Relaxed structures: amorphous Hf75Lu16Al9 oxynitride with 50% N

A learned potential made each cell by melting and quenching, and DFT then relaxed it at 0 K.

A cell of the glass, with its volume free (Al3Hf30Lu7N30O30), relaxed in r2SCAN+rVV10:
100
Lattice="10.9385 0 0 0 10.9385 0 0 0 10.9385" pbc="T T T"
Lu 5.968 9.862 0.023
N 10.118 9.195 0.278
Hf 2.191 0.354 0.583
N 7.899 0.557 0.551
N 2.081 6.922 0.569
Hf 3.788 3.227 0.732
O 7.82 3.272 0.754
N 4.72 5.018 1.176
Hf 6.034 6.691 1.217
O 2.034 4.424 1.437
Hf 8.989 4.906 1.44
Hf 0.722 8.282 1.429
O 5.123 1.913 1.633
Hf 8.79 10.045 1.632
N 9.937 6.81 1.684
N 7.314 8.541 1.687
Hf 7.034 1.856 2.035
N 2.52 1.784 2.137
Hf 3.113 6.085 2.217
O 1.791 10.049 2.173
O 4.653 10.275 2.374
O 10.098 3.665 2.575
N 7.449 5.712 2.646
O 4.56 7.56 2.592
Al 8.389 7.313 2.739
Al 4.081 0.996 2.886
N 10.204 10.178 3.122
Lu 1.223 3.478 3.171
N 1.763 7.658 3.213
O 7.392 0.236 3.291
Hf 3.303 9.053 3.396
N 7.254 3.018 3.733
Lu 6.31 9.245 3.736
Hf 0.916 0.302 3.865
O 2.443 5.164 3.927
Al 6.703 4.823 4.124
O 4.969 1.664 4.225
O 2.927 0.008 4.367
N 8.071 8.073 4.378
Lu 9.245 3.461 4.623
Hf 0.939 6.539 4.692
O 0.138 4.697 4.913
O 5.298 5.599 4.927
Hf 9.683 9.293 4.916
N 0.546 2.071 5.032
Hf 6.82 1.377 5.152
N 4.233 8.591 5.215
N 0.474 10.276 5.542
O 6.245 10.434 5.522
N 7.876 4.917 5.637
N 10.308 7.42 5.787
Lu 3.744 1.737 5.919
Hf 4.077 6.745 6.038
O 8.527 2.097 6.102
Hf 8.266 6.844 6.196
O 2.048 6.971 6.253
O 8.85 10.46 6.32
Hf 0.995 3.626 6.496
Lu 2.183 9.713 6.704
Hf 10.37 0.892 6.805
N 5.734 2.219 6.854
N 2.953 3.549 6.925
Hf 5.269 9.475 6.99
Hf 7.02 3.772 7.19
N 7.015 8.233 7.185
N 3.816 0.075 7.351
O 0.43 5.19 7.627
Hf 0.12 7.22 7.747
O 10.625 2.78 7.755
O 0.986 0.198 7.922
N 4.406 7.697 7.877
N 8.743 6.239 8.153
Hf 8.122 9.781 8.189
N 5.791 5.078 8.358
O 1.564 8.522 8.407
Hf 3.799 4.242 8.617
N 9.854 8.671 8.587
O 9.451 0.401 8.744
N 6.218 10.553 8.744
Hf 4.899 1.08 8.763
Hf 9.749 4.59 8.756
N 8.071 3.322 8.928
Hf 6.288 7.108 8.859
O 2.699 5.891 9.173
Hf 0.219 10.014 9.465
O 10.806 6.383 9.764
Hf 3.127 7.802 9.781
O 7.515 8.619 9.828
N 4.937 2.957 9.904
O 2.428 3.514 10.055
Hf 6.646 4.129 10.178
Lu 9.319 1.852 10.349
Hf 9.132 7.52 10.357
O 3.96 0.337 10.502
Hf 1.33 5.168 10.604
N 5.047 7.822 10.575
O 0.432 0.849 10.747
O 10.332 4.071 10.688
O 1.894 9.394 10.678
N 7.516 5.982 10.758

A cell of the glass, with its volume free (Al4Hf30Lu6N30O30), relaxed in r2SCAN+rVV10:
100
Lattice="10.9525 0 0 0 10.9525 0 0 0 10.9525" pbc="T T T"
N 9.548 8.066 0.011
N 0.05 5.368 0.296
N 5.392 7.061 0.341
Hf 5.461 10.611 0.603
O 2.783 5.744 0.775
Al 10.502 1.26 0.865
N 8.143 5.946 0.853
N 7.071 9.261 1.039
N 1.246 0.434 1.104
Hf 2.232 9.551 1.139
N 7.982 3.312 1.324
Hf 1.531 4.194 1.283
Hf 8.992 9.688 1.34
Al 4.4 5.919 1.421
N 5.838 1.402 1.586
O 5.29 4.412 1.613
Hf 10.062 6.769 1.614
N 2.897 2.633 1.738
O 0.155 2.748 1.989
N 9.296 0.58 2.097
O 1.091 7.991 2.123
N 4.162 9.508 2.061
Lu 5.906 8.124 2.413
Hf 7.461 4.903 2.511
Hf 7.759 1.692 2.711
Hf 4.613 2.687 2.84
N 9.412 8.397 2.887
Hf 1.732 1.385 2.992
O 1.226 4.976 3.12
O 4.313 6.632 3.086
N 9.351 5.497 3.209
O 1.793 10.27 3.457
O 6.362 3.468 3.796
Hf 10.493 3.821 3.819
Lu 2.171 6.82 3.753
O 3.666 1.125 3.865
O 6.903 6.726 3.866
Hf 10.925 9.362 3.958
Hf 3.833 10.039 4
O 8.881 2.726 4.139
O 5.781 9.362 4.216
O 3.758 3.779 4.349
O 7.328 0.588 4.437
O 0.975 2.42 4.501
Hf 9.09 7.007 4.614
N 0.212 7.714 5.048
Hf 5.199 7.348 5.193
N 3.366 8.392 5.162
Al 7.03 10.047 5.327
O 10.419 10.731 5.285
O 8.378 8.851 5.376
Hf 5.355 4.031 5.571
O 10.743 4.566 5.628
O 2.369 5.924 5.738
Lu 2.013 3.872 5.756
Lu 8.32 1.791 5.987
N 5.591 5.813 6.415
O 6.24 8.654 6.486
N 8.679 6.272 6.593
Lu 1.76 7.711 6.677
N 6.782 3.18 6.782
O 6.99 0.162 6.998
O 3.99 3.208 7.023
Al 10.485 10.588 7.003
Hf 8.152 8.088 7.288
Hf 10.412 5.329 7.523
N 9.876 1.306 7.639
O 1.03 9.751 7.633
N 4.281 0.168 7.732
Hf 7.156 5.023 7.843
N 1.232 3.982 7.86
Hf 5.464 1.891 8.002
N 9.252 9.633 8.095
Hf 5.661 9.745 8.105
N 0.236 7.016 8.461
O 4.047 8.489 8.456
Hf 0.308 2.376 8.782
Hf 3.255 3.966 8.795
N 9.005 4.536 8.791
N 6.863 7.368 8.776
Hf 2.754 10.155 8.806
O 2.997 6.002 8.987
O 1.674 0.964 9.137
Hf 8.606 0.642 9.181
N 5.545 4.744 9.184
O 7.116 2.028 9.313
Hf 4.93 6.705 9.331
Hf 10.636 8.924 9.466
N 4.32 2.383 9.7
O 6.577 10.495 9.717
Hf 1.44 6.59 10.108
N 9.961 2.262 10.349
O 1.847 3.357 10.295
N 1.649 8.636 10.271
O 9.851 10.649 10.546
Hf 7.487 7.527 10.748
N 3.596 10.601 10.655
Hf 9.272 4.202 10.796
Hf 2.78 1.563 10.856
Lu 6.08 3.169 10.861

A cell of the glass, with its volume free (Al3Hf30Lu7N30O30), relaxed in r2SCAN+rVV10:
100
Lattice="10.9207 0 0 0 10.9207 0 0 0 10.9207" pbc="T T T"
O 10.58 7.427 0.229
Hf 3.858 2.284 0.331
O 9.872 10 0.29
O 5.757 5.671 0.365
N 7.787 8.003 0.545
N 5.895 2.701 0.804
N 8.561 4.822 1.027
Al 7.019 1.152 1.143
O 2.819 4.066 1.114
Hf 1.399 8.244 1.079
Hf 4.258 9.936 1.097
Lu 3.906 6.138 1.414
O 3.335 0.936 1.611
N 8.885 1.422 1.69
O 0.53 2.998 1.831
Hf 6.558 4.332 1.757
Hf 9.18 6.715 1.83
N 6.056 10.655 1.776
Al 6.834 8.765 1.989
N 4.955 8.195 2.231
Hf 9.726 10.471 2.306
O 2.399 9.633 2.416
N 2.229 6.981 2.512
Hf 9.648 3.57 2.555
O 10.641 8.382 2.638
N 10.54 5.452 2.921
Hf 1.768 4.092 2.981
N 5.048 4.848 3.148
N 8.106 9.713 3.149
N 7.691 7.016 3.264
O 0.269 0.454 3.369
O 7.795 3.563 3.353
Hf 2.39 0.57 3.476
Hf 3.545 8.431 3.818
N 2.821 2.628 3.852
Hf 0.672 6.994 3.928
Lu 6.152 10.818 3.995
O 10.743 3.087 4.344
O 6.009 1.923 4.482
Hf 6.28 6.054 4.484
N 3.993 10.436 4.492
Hf 8.436 8.429 4.74
Hf 4.587 3.37 4.763
O 1.79 5.356 4.766
Al 7.446 2.882 4.986
N 4.726 7.322 5.244
N 1.997 8.015 5.213
Hf 10.718 1.23 5.282
O 1.65 0.291 5.468
O 10.153 7.458 5.488
N 6.509 4.302 5.615
N 7.101 9.715 5.709
O 9.91 10.211 5.845
N 8.688 1.816 5.919
Lu 0.487 4.279 6.149
O 4.051 4.704 6.226
N 7.418 6.994 6.155
Hf 2.99 6.481 6.296
Hf 3.512 0.134 6.485
O 3.866 2.095 6.593
Hf 5.822 8.295 6.712
Lu 0.74 9.046 6.701
Hf 8.22 10.834 6.98
N 0.422 2.306 7.071
N 9.687 4.755 7.338
Hf 9.176 6.68 7.257
Lu 6.282 5.193 7.589
Hf 9.289 2.727 7.723
N 1.878 5.153 7.701
N 4.775 9.89 7.678
O 6.739 1.017 7.806
O 2.338 7.706 7.837
Hf 3.243 3.571 7.89
N 2.124 10.387 7.983
N 5.182 7.066 8.282
O 9.77 0.633 8.439
N 10.549 7.851 8.353
O 7.809 9.389 8.567
Hf 1.108 1.055 8.674
O 7.668 3.785 8.699
O 4.901 3.983 8.839
Hf 3.438 8.916 9.019
Hf 1.118 6.512 9.087
N 8.081 6.555 9.105
Hf 6.127 10.436 9.299
Lu 6.263 2.409 9.394
N 2.525 2.489 9.477
O 9.796 2.922 9.801
Hf 8.985 4.858 9.932
Hf 9.199 8.444 9.974
O 4.687 0.831 10.083
O 0.049 5.138 10.077
Hf 6.276 7.208 10.115
N 7.449 0.783 10.308
N 5.14 8.956 10.353
Hf 9.434 1.015 10.583
O 0.572 1.131 10.587
O 2.423 6.956 10.602
Lu 0.946 3.333 10.732
O 2.503 9.505 10.779

A cell of the glass, with its volume free (Al4Hf30Lu6N30O30), relaxed in r2SCAN+rVV10:
100
Lattice="10.8467 0 0 0 10.8467 0 0 0 10.8467" pbc="T T T"
Hf 10.734 7.582 0.019
Hf 1.324 2.12 0.111
O 4.209 4.26 0.066
Hf 4.892 0.485 0.24
N 9.525 6.033 0.433
N 6.744 6.772 0.416
N 5.959 9.518 0.374
O 7.074 4.02 0.47
O 1.478 4.193 0.526
O 0.556 0.048 0.919
O 3.069 1.322 0.902
O 10.298 2.71 1.002
O 3.631 6.69 1.022
N 9.364 8.792 1.035
O 6.796 1.256 1.242
Hf 7.886 10.296 1.369
Lu 5.443 5.222 1.484
O 3.507 9.279 1.528
Hf 8.218 7.125 1.837
N 0.984 7.722 1.761
Lu 10.74 4.882 1.87
Al 5.338 9.149 2.128
Hf 0.14 9.517 2.403
O 5.1 3.425 2.644
N 5.096 0.081 2.657
O 7.148 8.747 2.726
Hf 9.986 1.918 2.828
Hf 2.941 0.701 2.861
Hf 2.806 7.681 2.864
N 9.175 10.838 2.875
O 8.126 2.664 3.012
O 1.358 1.967 3.092
Hf 6.201 1.904 3.183
O 6.76 5.906 3.265
N 9.344 6.183 3.292
O 3.525 5.913 3.738
N 4.759 8.345 3.693
N 1.961 9.928 3.742
N 10.334 3.79 3.804
Hf 8.313 4.473 4.098
N 4.138 1.538 4.408
O 10.408 9.036 4.357
O 1.263 6.935 4.491
Lu 4.524 4.057 4.636
Hf 6.275 7.353 4.702
Hf 5.03 10.292 4.704
O 6.597 3.306 4.847
O 10.368 1.16 4.946
Hf 10.113 7.11 4.892
Hf 8.749 10.276 4.853
O 6.854 0.239 4.956
Hf 0.904 2.947 4.993
Al 2.567 6.049 5.277
O 8.153 8.266 5.462
N 2.458 4.221 5.623
Hf 0.956 10.389 5.619
O 5.53 5.777 5.785
N 8.474 4.976 6.052
O 5.483 8.69 6.135
Al 3.737 1.655 6.162
N 1.888 1.365 6.449
O 4.368 0.032 6.668
N 9.816 10.252 6.658
N 0.046 3.444 6.85
N 3.094 7.085 6.751
Hf 6.933 3.66 6.875
N 4.882 2.791 7.032
N 10.357 7.072 6.979
N 1.858 9.473 7.24
Lu 9.938 1.528 7.404
Hf 3.926 8.974 7.448
Hf 9.881 5.006 7.603
N 7.877 2.04 7.671
Hf 1.994 3.765 7.667
Hf 4.848 6.056 7.716
Hf 9.025 8.625 7.657
Lu 6.303 0.617 7.771
Hf 1.352 7.449 7.835
O 7.318 9.597 8.343
Hf 2.147 0.526 8.428
N 3.444 4.969 8.546
O 0.931 5.35 8.549
N 6.261 4.735 8.577
O 8.106 7.075 8.791
N 4.828 7.722 8.971
N 2.616 2.434 9.208
Hf 4.72 3.305 9.18
O 9.054 4.048 9.156
N 0.362 0.994 9.304
O 10.307 8.993 9.293
N 3.635 10.226 9.422
N 5.784 1.575 9.664
N 1.86 7.48 9.848
Hf 6.622 8.24 9.758
Hf 7.796 5.392 10.063
Lu 7.849 2.281 10.283
Al 10.348 10.554 10.276
Hf 2.653 5.448 10.393
Hf 3.504 8.474 10.535
O 8.726 0.292 10.556

A cell of the glass, with its volume free (Al4Hf30Lu6N30O30), relaxed in r2SCAN+rVV10:
100
Lattice="10.9471 0 0 0 10.9471 0 0 0 10.9471" pbc="T T T"
O 9.185 3.585 0.031
Lu 0.658 3.818 0.159
O 8.116 9.37 0.195
O 4.806 7.205 0.368
Al 9.765 8.888 0.362
Hf 9.119 5.61 0.526
Hf 3.248 5.795 0.584
N 5.39 9.97 0.637
N 2.51 10.22 0.622
O 10.801 10.152 1.04
O 8.365 0.901 1.173
N 0.594 1.819 1.204
O 9.847 7.48 1.432
Hf 5.628 2.784 1.642
N 4.895 4.785 1.712
Hf 6.236 6.471 1.756
N 2.319 7.335 1.9
Hf 7.146 10.255 1.939
Hf 4.157 0.01 1.991
N 3.664 2.031 1.951
N 2.091 4.471 1.997
O 10.422 4.752 1.985
Hf 1.409 9.326 2.207
Hf 10.108 0.869 2.261
N 8.046 5.793 2.414
Hf 1.87 2.423 2.718
O 7.275 3.083 2.766
Hf 0.865 6.06 2.782
N 6.981 8.304 2.77
N 5.962 0.79 2.902
O 9.01 10.091 3.067
Hf 8.895 4.113 3.323
N 3.164 9.702 3.343
Hf 8.906 7.637 3.411
O 9.952 2.384 3.528
Hf 3.771 4.622 3.541
O 0.31 8.055 3.57
N 0.668 0.077 3.673
N 5.073 6.508 3.944
Hf 3.341 7.64 3.97
N 2.165 5.946 4.446
Al 6.319 7.89 4.416
O 10.236 5.791 4.481
Hf 6.701 2.125 4.581
N 2.446 3.105 4.619
N 5.128 3.628 4.732
Hf 9.879 10.602 4.94
N 7.678 6.745 5.091
Hf 2.209 10.345 5.137
O 8.036 0.697 5.176
N 7.916 3.91 5.221
O 9.222 8.722 5.257
Hf 6.15 5.315 5.663
Lu 0.582 7.605 5.738
N 2.863 8.439 5.806
Hf 1.483 4.468 5.876
N 6.134 8.941 5.876
O 0.492 9.745 6.105
Hf 3.886 2.426 6.152
Hf 9.082 5.18 6.174
N 3.261 0.505 6.383
O 10.637 3.924 6.566
N 6.046 1.949 6.713
O 9.965 0.747 6.771
Hf 7.864 8.023 6.836
N 4.942 6.383 7.018
Hf 4.625 8.403 7.019
Hf 7.836 0.913 7.221
O 1.374 6.132 7.239
N 2.667 3.655 7.31
N 7.721 5.837 7.503
O 10.111 7.622 7.463
O 8.245 9.883 7.776
Lu 10.606 2.348 7.981
Lu 10.457 9.903 8.092
Al 3.212 0.125 8.194
Lu 3.342 5.572 8.248
O 8.51 2.559 8.326
O 6.401 8.053 8.485
O 1.589 10.565 8.73
Hf 5.709 2.511 8.817
O 4.247 9.647 8.756
N 3.937 1.638 8.919
Hf 6.38 6.043 8.937
N 5.167 4.437 8.956
Al 2.707 2.948 9.075
Hf 0.593 6.993 9.058
O 6.983 0.789 9.161
N 1.099 2.318 9.543
O 9.976 0.598 9.64
Lu 6.621 9.756 9.719
N 2.615 7.161 9.751
O 10.68 8.647 9.853
O 2.68 4.395 10.151
N 10.757 5.674 10.211
Hf 8.414 1.883 10.377
Hf 0.965 0.505 10.544
Hf 3.649 8.81 10.598
O 6.476 2.605 10.817
O 7.276 6.17 10.798
